Relaxed crystal structures

NaLuS2 (R-3m), relaxed in r2SCAN+rVV10:
{"group": "R-3m", "cell": {"a": 3.87, "c": 19.677}, "sites": [["Na", "3a", 0, 0, 0], ["Lu", "3b", 0, 0, 0.5], ["S", "6c", 0, 0, 0.242]]}

ErAgS2 (I41md), relaxed in r2SCAN+rVV10:
{"group": "I4_1md", "cell": {"a": 5.36, "c": 11.755}, "sites": [["Ag", "4a", 0, 0, 0], ["Er", "4a", 0, 0, 0.4641], ["S", "4a", 0, 0, 0.2325], ["S", "4a", 0, 0, 0.6922]]}

NaErS2 (I41/amd), relaxed in r2SCAN+rVV10:
{"group": "I4_1/amd", "origin": 2, "cell": {"a": 5.475, "c": 11.36}, "sites": [["Na", "4a", 0, 0.75, 0.125], ["Er", "4b", 0, 0.25, 0.375], ["S", "8e", 0, 0.25, 0.1387]]}
